Relaxed structures from a DFT study of these cases:
- an O vacancy with added N near the interface of amorphous Al2O3 on amorphous InGa3Zn2O8
- an O vacancy near the interface of amorphous Al2O3 on amorphous InGa3Zn2O8

They can include metastable forms and reference structures, such as a clean host or a free molecule. Learned potentials proposed many of the starting structures, and made any amorphous part.

A periodic cell (Al52Ga30In10NO157Zn20, charge +4, net moment 1 μB), relaxed in r2SCAN:
270
Lattice="11 0 0 0 11 0 0 0 25.3497" pbc="T T T"
Ga 8.298 3.883 0.225
O 7.865 9.368 0.222
In 2.557 3.834 0.344
O 0.324 9.882 0.303
O 5.51 7.085 0.423
Zn 7.487 0.305 0.596
Zn 3.689 0.637 0.699
Ga 5.552 5.196 0.91
Ga 9.596 9.093 0.924
Ga 3.427 7.243 1.021
O 8.891 5.461 1.06
O 5.924 3.222 1.156
O 3.687 5.37 1.206
In 10.948 6.166 1.239
O 1.523 7.681 1.232
O 9.018 2.806 1.567
O 3.075 2.288 1.657
Zn 10.962 2.882 1.659
O 0.436 1.011 1.758
O 3.33 10.102 1.788
Zn 1.491 9.643 1.909
O 6.278 0.373 2.144
O 9.015 10.547 2.119
O 9.848 7.771 2.325
O 0.689 4.498 2.377
Ga 6.059 2.114 2.587
Zn 8.262 6.401 2.673
O 6.013 5.537 2.752
O 3.966 7.757 2.773
O 7.206 8.012 2.935
Ga 10.338 0.373 3.096
Zn 8.727 3.651 3.219
Ga 2.815 2.022 3.426
Ga 5.634 7.282 3.393
In 7.303 10.012 3.381
Ga 3.884 9.936 3.506
O 0.391 9.813 3.591
O 4.654 2.568 3.826
Zn 4.708 4.583 3.771
O 7.272 2.472 3.942
O 0.949 6.748 3.949
Ga 10.675 8.075 3.95
Ga 1.235 4.864 4.093
O 2.866 0.391 4.191
O 8.764 5.247 4.2
O 10.006 1.807 4.253
Zn 2.776 7.197 4.286
O 5.468 9.79 4.409
O 1.774 3.016 4.543
O 3.165 5.282 4.76
O 8.553 10.666 4.948
O 3.024 8.937 5.054
Zn 1.597 10.314 5.117
Ga 8.304 1.512 5.177
O 5.311 7.261 5.243
Ga 5.49 2.503 5.521
O 5.891 4.32 5.566
O 9.976 7.988 5.62
Zn 10.74 2.874 5.753
O 0.497 4.704 5.845
In 7.831 4.957 6.043
Ga 4.704 8.9 6.003
O 6.673 1.27 6.216
Zn 4.716 5.831 6.295
O 8.784 2.906 6.428
In 2.404 3.861 6.527
Zn 10.67 6.321 6.567
O 4.043 2.494 6.707
In 9.007 9.523 6.651
O 0.485 10.292 6.651
O 4.557 10.496 7.026
O 6.983 9.134 7.231
O 0.907 2.432 7.376
O 9.033 5.82 7.429
Ga 6.35 10.855 7.427
O 1.219 7.055 7.506
O 6.201 6.029 7.64
Zn 1.481 0.579 7.671
O 3.627 5.14 7.733
Ga 0.742 8.761 7.741
O 4.184 8.068 7.801
O 8.643 0.247 8.062
In 7.938 2.283 8.325
Ga 4.39 1.896 8.395
O 9.99 8.884 8.461
Zn 2.815 6.789 8.632
O 6.077 1.213 8.75
Ga 3.806 9.822 8.664
In 6.097 7.86 8.847
O 1.963 9.53 8.841
O 3.062 0.758 8.869
O 7.001 4.109 8.923
Ga 5.25 4.84 8.917
Ga 0.238 2.732 9.107
Zn 8.693 5.181 9.201
O 9.513 3.24 9.465
O 4.41 3.276 9.633
O 0.113 0.896 9.663
O 1.516 3.941 9.691
O 5.403 9.725 9.68
Ga 9.475 10.932 9.73
Ga 9.396 7.914 9.91
O 4.826 6.306 9.999
O 7.672 7.285 10.081
Zn 1.743 0.017 10.28
O 10.002 6.242 10.307
Zn 6.25 0.271 10.542
O 8.157 0.965 10.641
O 2.131 6.896 10.595
Ga 2.935 3.277 10.703
O 9.79 9.48 10.946
In 0.709 5.436 11.06
O 2.861 9.831 11.257
O 2.376 1.71 11.482
In 9.075 2.615 11.603
Ga 4.257 6.201 11.738
Ga 2.141 8.293 11.837
O 10.975 3.576 11.896
Zn 7.645 6.319 11.851
O 3.334 4.542 12.015
O 5.309 0.929 12.139
O 8.131 4.404 12.235
Zn 3.584 0.17 12.419
O 5.858 6.012 12.644
Ga 1.074 1.571 12.809
Ga 9.887 9.118 12.77
O 10.276 1.241 12.874
O 3.496 7.517 12.87
O 8.334 8.029 12.906
O 0.608 8.329 12.98
O 0.661 5.716 13.256
O 1.9 0.057 13.486
Ga 6.373 1.144 13.573
Al 0.15 4.102 13.572
O 7.929 2.156 13.712
Zn 3.369 3.986 13.785
O 1.472 2.973 13.999
Al 8.07 4.042 13.963
Ga 7.286 8.761 14.218
Al 0.636 7.1 14.325
O 9.685 10.047 14.338
O 6.782 10.484 14.276
Al 5.909 6.023 14.386
Ga 9.547 0.984 14.606
O 9.737 4.013 14.559
O 7.698 5.75 14.643
Al 3.684 7.574 14.671
O 4.181 5.769 14.868
O 5.768 7.756 14.892
N 6.174 3.923 14.98
O 3.362 9.309 15.139
Al 2.057 10.54 15.14
O 5.476 1.374 15.247
O 2.084 6.879 15.284
O 10.26 7.46 15.369
O 3.313 3.518 15.659
O 2.615 1.123 15.779
O 10.734 1.961 15.855
Al 1.496 2.57 15.884
Al 8.686 6.671 15.886
Al 2.651 5.275 15.984
O 8.089 8.428 15.953
Al 9.944 9.195 15.969
O 0.675 9.857 16.034
Al 6.617 0.161 16.057
O 8.451 0.392 16.054
Al 4.132 2.019 16.162
O 6.005 3.964 16.226
O 0.958 4.337 16.173
Al 10.105 3.752 16.365
O 8.36 3.094 16.688
O 5.715 9.809 16.673
Al 4.045 9.413 16.801
O 9.252 5.318 16.869
Al 6.269 8.057 16.875
O 6.994 6.367 17.087
Al 7.57 4.612 17.231
O 4.304 7.712 17.161
Al 8.393 1.522 17.41
O 2.86 10.33 17.596
O 6.734 1.096 17.682
O 2.803 5.396 17.708
O 1.68 2.482 17.839
Al 1.137 9.658 17.784
O 4.255 1.76 17.908
O 10.262 9.178 18.061
O 10.456 3.502 18.215
O 1.542 7.993 18.21
Al 1.365 4.371 18.314
Al 3.064 7.058 18.305
Al 2.677 0.97 18.403
O 6.852 8.421 18.518
O 0.886 0.217 18.63
O 9.462 0.976 18.637
O 0.303 5.747 18.623
Al 0.034 1.871 18.686
Al 5.666 1.605 18.986
O 7.701 4.763 18.982
Al 9.644 5.077 18.97
Al 7.407 6.781 18.96
Al 10.9 7.432 18.996
O 9.149 6.881 19.061
Al 9.589 10.333 19.371
O 4.648 9.171 19.738
Al 6.373 9.64 19.767
O 3.576 6.745 19.94
O 2.973 0.662 20.108
O 6.245 2.863 20.096
O 2.004 4.182 20.07
O 6.097 6.346 20.082
O 5.983 0.419 20.237
O 8.101 10.014 20.168
O 0.521 1.891 20.369
Al 1.153 0.127 20.546
Al 6.279 4.619 20.516
O 1.93 9.47 20.545
O 9.897 4.703 20.682
O 0.214 7.388 20.744
Al 3.593 10.074 20.848
O 10.507 10.397 20.842
Al 3.043 5.387 20.876
Al 4.994 7.609 20.879
Al 1.429 3.002 21.286
O 4.5 4.472 21.341
O 6.424 8.683 21.389
Al 6.779 1.63 21.474
Al 0.143 5.748 21.593
Al 1.713 8.039 21.609
O 8.423 2.342 21.935
Al 7.82 9.611 21.886
O 7.311 4.853 21.998
O 1.919 6.192 21.98
O 3.602 8.399 21.954
Al 8.969 4.178 22.102
O 1.183 0.281 22.344
O 2.762 2.443 22.336
O 0.525 3.98 22.404
O 4.057 10.921 22.468
Al 4.273 3.283 22.616
Al 10.745 10.171 22.635
O 7.117 0.1 22.658
O 5.745 2.344 22.774
O 5.176 6.629 22.812
O 9.221 9.049 22.781
O 9.882 5.922 22.874
Al 2.636 0.8 23.067
O 0.86 8.743 23.095
Al 6.636 5.818 23.323
Al 4.276 7.975 23.517
Al 5.506 10.837 23.484
Al 8.851 1.738 23.556
Al 9.356 7.436 23.567
O 10.122 0.543 23.93
O 9.368 3.57 23.927
O 7.643 7.134 23.965
Al 0.123 3.999 24.078
O 5.505 9.163 24.091
O 4.198 3.51 24.375
O 2.247 0.546 24.736
Al 5.821 2.594 24.699
O 6.667 4.611 24.697
O 2.963 7.934 24.665
O 7.614 1.943 24.824
Al 1.131 8.346 24.823
O 5.256 0.857 24.909
O 0.996 5.184 25.017
O 10.33 7.685 25.034
Al 6.674 8.203 25.027
O 0.662 2.622 25.078
Al 0.536 0.745 25.249

A periodic cell (Al52Ga30In10NO157Zn20, charge +2, net moment 1 μB), relaxed in r2SCAN:
270
Lattice="11 0 0 0 11 0 0 0 25.3497" pbc="T T T"
Ga 8.274 3.922 0.242
O 7.847 9.374 0.203
O 0.289 9.89 0.28
In 2.514 3.844 0.359
O 5.494 7.097 0.418
Zn 7.506 0.319 0.632
Zn 3.652 0.651 0.697
Ga 5.512 5.206 0.916
Ga 9.567 9.094 0.922
Ga 3.397 7.269 0.999
O 8.873 5.494 1.08
O 5.882 3.227 1.153
O 3.65 5.399 1.154
O 1.494 7.7 1.207
In 10.939 6.177 1.261
O 8.966 2.848 1.593
O 3.038 2.289 1.659
Zn 10.908 2.874 1.669
O 3.288 10.087 1.736
O 0.37 1.004 1.75
Zn 1.441 9.672 1.902
O 6.252 0.378 2.144
O 8.974 10.564 2.106
O 0.702 4.474 2.34
O 9.823 7.79 2.324
Ga 6.032 2.122 2.591
O 5.975 5.547 2.746
Zn 8.241 6.407 2.721
O 3.93 7.772 2.745
O 7.18 8.024 2.929
Ga 10.283 0.382 3.128
Zn 8.689 3.675 3.276
Ga 2.808 2.02 3.438
Ga 5.599 7.301 3.384
In 7.267 10.022 3.409
Ga 3.841 9.884 3.457
O 0.357 9.829 3.587
O 4.636 2.568 3.833
O 7.257 2.467 3.93
Zn 4.735 4.605 3.86
O 0.907 6.726 3.874
Ga 10.664 8.076 3.954
O 2.85 0.358 4.138
Ga 1.23 4.821 4.072
O 9.982 1.847 4.263
O 8.681 5.267 4.268
Zn 2.75 7.144 4.275
O 5.417 9.737 4.376
O 1.736 2.961 4.557
O 3.082 5.233 4.669
O 8.597 10.674 4.914
O 2.948 8.907 5.007
Zn 1.582 10.334 5.116
Ga 8.28 1.52 5.189
O 5.196 7.219 5.199
Ga 5.465 2.48 5.539
O 5.876 4.293 5.591
O 9.972 7.995 5.623
Zn 10.684 2.898 5.834
O 0.482 4.699 5.816
Ga 4.603 8.841 5.974
O 6.621 1.175 6.117
In 7.783 5.009 6.176
Zn 4.779 5.843 6.421
O 8.726 2.882 6.469
In 2.41 3.874 6.514
Zn 10.691 6.323 6.573
O 4.024 2.457 6.717
In 9.047 9.564 6.67
O 0.513 10.287 6.673
O 4.483 10.442 6.971
O 7.021 9.164 7.219
O 0.922 2.465 7.421
Ga 6.256 10.824 7.362
O 9.126 5.762 7.492
O 1.266 7.046 7.474
Zn 1.467 0.596 7.71
O 6.274 6.001 7.696
O 3.605 5.09 7.755
O 4.165 8.037 7.79
Ga 0.776 8.739 7.76
O 8.794 0.264 8.063
Ga 4.383 1.927 8.432
In 7.988 2.231 8.425
O 10.018 8.823 8.445
O 6.072 1.175 8.688
Zn 2.83 6.705 8.658
Ga 3.796 9.785 8.652
In 6.117 7.825 8.796
O 3.086 0.735 8.866
O 1.964 9.509 8.889
Ga 5.412 4.821 8.972
O 7.084 3.974 9.138
Ga 0.335 2.748 9.19
Zn 8.714 5.11 9.241
O 9.605 3.218 9.507
O 5.412 9.709 9.623
O 0.196 0.894 9.691
O 4.453 3.281 9.675
O 1.597 3.96 9.799
Ga 9.548 10.951 9.753
Ga 9.389 7.917 9.909
O 4.846 6.275 10.029
O 7.653 7.392 10.134
Zn 1.816 0.018 10.316
O 9.946 6.241 10.383
Zn 6.253 0.245 10.505
O 8.171 0.976 10.593
O 2.101 6.883 10.602
Ga 3.031 3.324 10.832
O 9.856 9.489 10.933
In 0.676 5.439 11.098
O 2.924 9.818 11.285
O 2.424 1.716 11.506
In 9.079 2.619 11.626
Ga 4.352 6.184 11.789
Ga 2.188 8.276 11.835
O 10.982 3.561 11.919
Zn 7.724 6.339 11.858
O 5.349 0.91 12.128
O 8.138 4.406 12.244
O 3.525 4.503 12.178
Zn 3.609 0.186 12.447
O 5.946 6.101 12.71
O 10.291 1.175 12.828
Ga 1.087 1.579 12.812
Ga 9.955 9.152 12.761
O 3.541 7.508 12.876
O 8.415 8.057 12.911
O 0.659 8.341 12.995
O 0.588 5.721 13.267
O 1.923 0.057 13.495
Ga 6.392 1.145 13.579
Al 0.152 4.084 13.6
O 7.976 2.108 13.694
Zn 4.254 4.005 13.886
O 1.38 2.908 14.044
Al 8.019 4.062 13.976
Ga 7.374 8.782 14.224
Al 0.654 7.1 14.326
O 9.712 10.054 14.342
O 6.799 10.481 14.281
Al 6.033 6.078 14.466
Ga 9.546 0.999 14.584
O 9.712 3.972 14.559
N 6.141 3.913 14.681
O 7.804 5.815 14.672
Al 3.716 7.573 14.676
O 4.293 5.836 14.946
O 5.848 7.818 14.924
Al 2.075 10.551 15.146
O 2.12 6.841 15.242
O 3.371 9.306 15.152
O 5.472 1.339 15.25
O 10.321 7.479 15.418
O 3.319 3.515 15.612
O 2.637 1.116 15.82
Al 1.501 2.564 15.843
O 10.714 1.928 15.9
Al 2.693 5.227 15.911
Al 8.749 6.694 15.919
O 6.026 3.994 16.037
O 8.152 8.456 15.985
Al 9.966 9.218 15.973
Al 6.626 0.16 16.054
O 8.459 0.371 16.055
O 0.696 9.874 16.053
Al 4.159 2.058 16.163
O 0.948 4.322 16.185
Al 10.086 3.723 16.35
O 8.35 3.078 16.671
O 5.721 9.829 16.702
Al 4.054 9.421 16.809
O 9.24 5.297 16.885
Al 6.287 8.083 16.856
Al 7.494 4.596 17.123
O 6.979 6.391 17.066
O 4.31 7.724 17.158
Al 8.408 1.515 17.393
O 2.876 10.321 17.63
O 6.749 1.096 17.687
O 2.797 5.385 17.655
O 1.679 2.484 17.836
Al 1.154 9.657 17.797
O 4.266 1.782 17.914
O 10.274 9.175 18.083
O 10.44 3.492 18.205
Al 1.344 4.375 18.245
O 1.538 7.981 18.191
Al 3.055 7.037 18.256
Al 2.681 0.984 18.382
O 6.843 8.422 18.519
O 0.888 0.22 18.625
O 9.46 0.97 18.639
O 0.285 5.747 18.607
Al 0.037 1.869 18.657
O 7.63 4.757 18.914
Al 9.608 5.068 18.902
Al 7.378 6.76 18.917
Al 5.678 1.61 18.977
O 9.122 6.874 19.02
Al 10.877 7.433 18.962
Al 9.58 10.332 19.37
O 4.638 9.18 19.735
Al 6.365 9.643 19.757
O 3.561 6.745 19.904
O 1.976 4.189 20.04
O 2.961 0.674 20.101
O 6.238 2.86 20.106
O 6.083 6.354 20.075
O 5.971 0.422 20.235
O 8.091 10.018 20.171
O 0.501 1.893 20.355
Al 1.139 0.141 20.532
Al 6.272 4.623 20.483
O 1.914 9.478 20.53
O 9.845 4.717 20.64
O 0.18 7.406 20.716
Al 3.019 5.389 20.837
Al 4.972 7.619 20.845
Al 3.577 10.086 20.834
O 10.496 10.405 20.84
Al 1.401 3.018 21.261
O 4.475 4.477 21.32
O 6.403 8.687 21.386
Al 6.756 1.637 21.477
Al 0.103 5.758 21.541
Al 1.685 8.043 21.585
O 8.402 2.35 21.941
O 1.884 6.191 21.938
O 3.582 8.392 21.933
Al 7.793 9.619 21.885
O 7.288 4.855 21.986
Al 8.953 4.19 22.083
O 1.168 0.285 22.334
O 2.731 2.463 22.325
O 0.464 3.978 22.378
O 4.03 10.925 22.464
Al 4.248 3.301 22.61
Al 10.726 10.183 22.625
O 7.085 0.106 22.655
O 5.72 2.357 22.774
O 9.854 5.937 22.837
O 5.151 6.62 22.82
O 9.199 9.061 22.776
Al 2.612 0.818 23.06
O 0.834 8.745 23.076
Al 6.615 5.817 23.316
Al 4.256 7.976 23.499
Al 5.478 10.843 23.485
Al 8.827 1.762 23.567
Al 9.336 7.443 23.555
O 10.097 0.561 23.918
O 9.333 3.595 23.934
O 7.624 7.137 23.953
Al 0.095 4.011 24.066
O 5.483 9.165 24.079
O 4.163 3.515 24.37
O 2.936 7.948 24.639
O 2.21 0.57 24.726
Al 5.789 2.597 24.704
O 6.646 4.62 24.701
O 7.587 1.941 24.832
Al 1.1 8.352 24.809
O 5.212 0.867 24.9
O 0.961 5.2 25.002
O 10.305 7.686 25.022
Al 6.654 8.207 25.018
O 0.62 2.635 25.074
Al 0.5 0.757 25.244

A periodic cell (Al52Ga30In10NO157Zn20, charge +3, net moment 2 μB), relaxed in r2SCAN:
270
Lattice="11 0 0 0 11 0 0 0 25.3497" pbc="T T T"
Ga 8.273 3.914 0.244
O 7.857 9.38 0.201
O 0.293 9.892 0.288
In 2.52 3.843 0.364
O 5.486 7.091 0.387
Zn 7.516 0.323 0.632
Zn 3.662 0.651 0.696
Ga 5.516 5.206 0.907
Ga 9.573 9.096 0.927
Ga 3.393 7.262 1.007
O 8.873 5.488 1.075
O 5.898 3.231 1.151
O 3.655 5.394 1.171
O 1.494 7.699 1.219
In 10.937 6.176 1.264
O 8.966 2.843 1.598
O 3.048 2.289 1.656
Zn 10.909 2.875 1.68
O 3.298 10.094 1.744
O 0.386 1.007 1.755
Zn 1.453 9.671 1.904
O 6.257 0.377 2.14
O 8.978 10.565 2.109
O 0.697 4.478 2.349
O 9.822 7.788 2.329
Ga 6.034 2.12 2.582
O 5.986 5.55 2.735
Zn 8.238 6.418 2.705
O 3.938 7.777 2.744
O 7.171 8.035 2.901
Ga 10.293 0.379 3.117
Zn 8.673 3.692 3.263
Ga 2.809 2.02 3.432
Ga 5.604 7.298 3.376
In 7.272 10.025 3.406
Ga 3.855 9.9 3.462
O 0.358 9.824 3.582
O 4.639 2.574 3.821
Zn 4.73 4.607 3.831
O 7.25 2.469 3.935
O 0.913 6.731 3.891
Ga 10.664 8.073 3.956
O 2.856 0.366 4.148
Ga 1.237 4.831 4.073
O 9.988 1.839 4.25
O 8.69 5.282 4.255
Zn 2.758 7.153 4.27
O 5.427 9.769 4.393
O 1.74 2.966 4.552
O 3.093 5.239 4.668
O 8.588 10.678 4.923
O 2.96 8.913 5.008
Zn 1.579 10.324 5.096
Ga 8.296 1.528 5.178
O 5.218 7.236 5.193
Ga 5.49 2.495 5.512
O 5.887 4.307 5.572
O 9.987 8.003 5.633
Zn 10.714 2.888 5.79
O 0.498 4.697 5.825
Ga 4.614 8.854 5.968
O 6.65 1.213 6.149
In 7.795 5.028 6.155
O 8.752 2.901 6.447
Zn 4.788 5.844 6.392
In 2.425 3.87 6.503
Zn 10.703 6.32 6.566
O 4.04 2.451 6.691
In 9.061 9.573 6.668
O 0.522 10.292 6.664
O 4.502 10.453 6.987
O 7.039 9.164 7.228
Ga 6.284 10.826 7.347
O 0.929 2.417 7.379
O 9.128 5.785 7.483
O 1.266 7.053 7.477
Zn 1.562 0.582 7.637
O 3.622 5.091 7.739
O 6.286 6.004 7.675
Ga 0.78 8.748 7.748
O 4.181 8.043 7.776
O 8.788 0.273 8.07
Ga 4.415 1.905 8.393
In 7.976 2.241 8.371
O 10.032 8.856 8.463
Zn 2.847 6.716 8.62
O 6.09 1.153 8.699
Ga 3.82 9.776 8.658
In 6.133 7.821 8.78
O 3.094 0.754 8.872
Ga 5.417 4.824 8.935
O 1.984 9.522 8.861
Ga 0.302 2.7 9.119
O 7.086 3.973 9.134
Zn 8.714 5.115 9.219
O 9.591 3.207 9.483
O 4.471 3.271 9.63
O 1.555 3.935 9.705
O 5.409 9.678 9.658
O 0.162 0.899 9.756
Ga 9.53 10.931 9.757
Ga 9.409 7.899 9.9
O 4.856 6.276 10.001
O 7.67 7.365 10.118
Zn 1.788 0 10.28
O 9.973 6.226 10.367
Zn 6.26 0.227 10.506
O 8.169 0.945 10.638
O 2.114 6.892 10.574
Ga 2.997 3.29 10.689
In 0.714 5.42 11.042
O 9.83 9.466 10.952
O 2.886 9.822 11.284
O 2.429 1.735 11.498
In 9.082 2.622 11.572
Ga 4.323 6.182 11.741
Zn 7.679 6.331 11.825
Ga 2.164 8.271 11.82
O 0.017 3.543 11.909
O 3.38 4.538 12.024
O 5.334 0.903 12.119
O 8.206 4.431 12.232
Zn 3.589 0.191 12.42
O 5.907 5.991 12.669
Ga 1.067 1.606 12.766
Ga 9.914 9.111 12.771
O 10.265 1.255 12.884
O 3.523 7.494 12.857
O 8.37 8.017 12.933
O 0.639 8.33 12.991
O 0.679 5.712 13.251
O 1.886 0.092 13.477
Ga 6.383 1.149 13.556
Al 0.169 4.103 13.571
O 7.905 2.202 13.72
Zn 3.347 3.966 13.781
Al 8.118 4.057 13.943
O 1.479 2.972 14.015
Ga 7.303 8.759 14.216
Al 0.652 7.095 14.319
O 9.713 10.044 14.345
O 6.807 10.487 14.265
Al 5.929 5.995 14.413
Ga 9.575 0.978 14.613
O 9.769 4.018 14.572
O 7.719 5.71 14.679
Al 3.694 7.568 14.654
O 4.188 5.774 14.881
O 5.792 7.745 14.897
N 6.075 3.954 15.039
O 3.366 9.309 15.123
Al 2.057 10.546 15.116
O 5.47 1.357 15.232
O 2.095 6.879 15.283
O 10.28 7.449 15.375
O 3.316 3.515 15.663
O 2.621 1.116 15.789
O 10.743 1.96 15.874
Al 1.506 2.569 15.892
Al 8.703 6.669 15.891
Al 6.623 0.165 16.04
O 8.453 0.409 16.04
Al 2.671 5.279 15.987
O 8.11 8.427 15.956
Al 9.965 9.182 15.966
O 0.692 9.854 16.035
Al 4.143 2.016 16.16
O 0.971 4.339 16.197
O 5.975 3.932 16.295
Al 10.113 3.756 16.374
O 8.363 3.106 16.683
O 5.722 9.811 16.657
Al 4.049 9.416 16.783
O 9.26 5.322 16.89
Al 6.275 8.061 16.868
O 6.996 6.374 17.088
Al 7.562 4.618 17.225
O 4.31 7.721 17.162
Al 8.395 1.531 17.399
O 2.875 10.322 17.607
O 6.738 1.096 17.674
O 2.812 5.403 17.713
O 1.687 2.483 17.845
Al 1.15 9.659 17.784
O 4.26 1.758 17.907
O 10.268 9.178 18.058
O 10.458 3.503 18.219
O 1.545 7.993 18.21
Al 1.364 4.378 18.305
Al 3.071 7.066 18.308
Al 2.683 0.968 18.399
O 6.849 8.428 18.515
O 0.891 0.219 18.623
O 9.463 0.976 18.626
O 0.301 5.752 18.623
Al 0.038 1.871 18.677
Al 5.673 1.608 18.979
O 7.695 4.768 18.979
Al 9.639 5.083 18.963
Al 7.403 6.786 18.958
Al 10.899 7.438 18.993
O 9.145 6.889 19.062
Al 9.584 10.335 19.364
O 4.644 9.172 19.747
Al 6.366 9.642 19.767
O 3.57 6.751 19.947
O 2.969 0.663 20.108
O 6.239 2.869 20.092
O 1.99 4.189 20.071
O 6.09 6.351 20.077
O 5.98 0.425 20.232
O 8.096 10.023 20.165
O 0.514 1.893 20.364
Al 1.149 0.131 20.54
Al 6.27 4.625 20.514
O 1.923 9.472 20.54
O 9.885 4.71 20.678
O 0.208 7.395 20.741
O 10.502 10.401 20.834
Al 3.031 5.391 20.876
Al 4.99 7.61 20.893
Al 3.586 10.076 20.852
Al 1.409 3.01 21.287
O 4.489 4.476 21.34
O 6.424 8.686 21.387
Al 6.766 1.639 21.477
Al 0.13 5.756 21.591
Al 1.704 8.046 21.611
O 8.409 2.356 21.939
Al 7.809 9.625 21.886
O 7.297 4.864 21.997
O 1.906 6.195 21.981
O 3.59 8.409 21.958
Al 8.958 4.195 22.105
O 1.174 0.285 22.337
O 2.745 2.452 22.332
O 0.498 3.983 22.408
O 4.044 10.931 22.467
Al 4.256 3.292 22.621
Al 10.733 10.183 22.631
O 7.097 0.11 22.653
O 5.731 2.358 22.772
O 5.164 6.643 22.791
O 9.211 9.061 22.776
O 9.861 5.936 22.861
Al 2.621 0.81 23.068
O 0.842 8.751 23.088
Al 6.619 5.828 23.324
Al 4.265 7.981 23.523
Al 5.491 10.85 23.489
Al 8.832 1.758 23.564
Al 9.34 7.447 23.566
O 10.104 0.56 23.917
O 9.341 3.59 23.936
O 7.627 7.146 23.957
Al 0.1 4.008 24.087
O 5.493 9.173 24.086
O 4.173 3.52 24.377
O 2.216 0.563 24.732
Al 5.8 2.6 24.706
O 6.649 4.623 24.696
O 2.937 7.944 24.65
O 7.595 1.944 24.831
Al 1.103 8.354 24.82
O 5.22 0.874 24.9
O 0.968 5.2 25.015
O 10.31 7.689 25.031
Al 6.662 8.215 25.026
O 0.626 2.632 25.086
Al 0.508 0.757 25.25
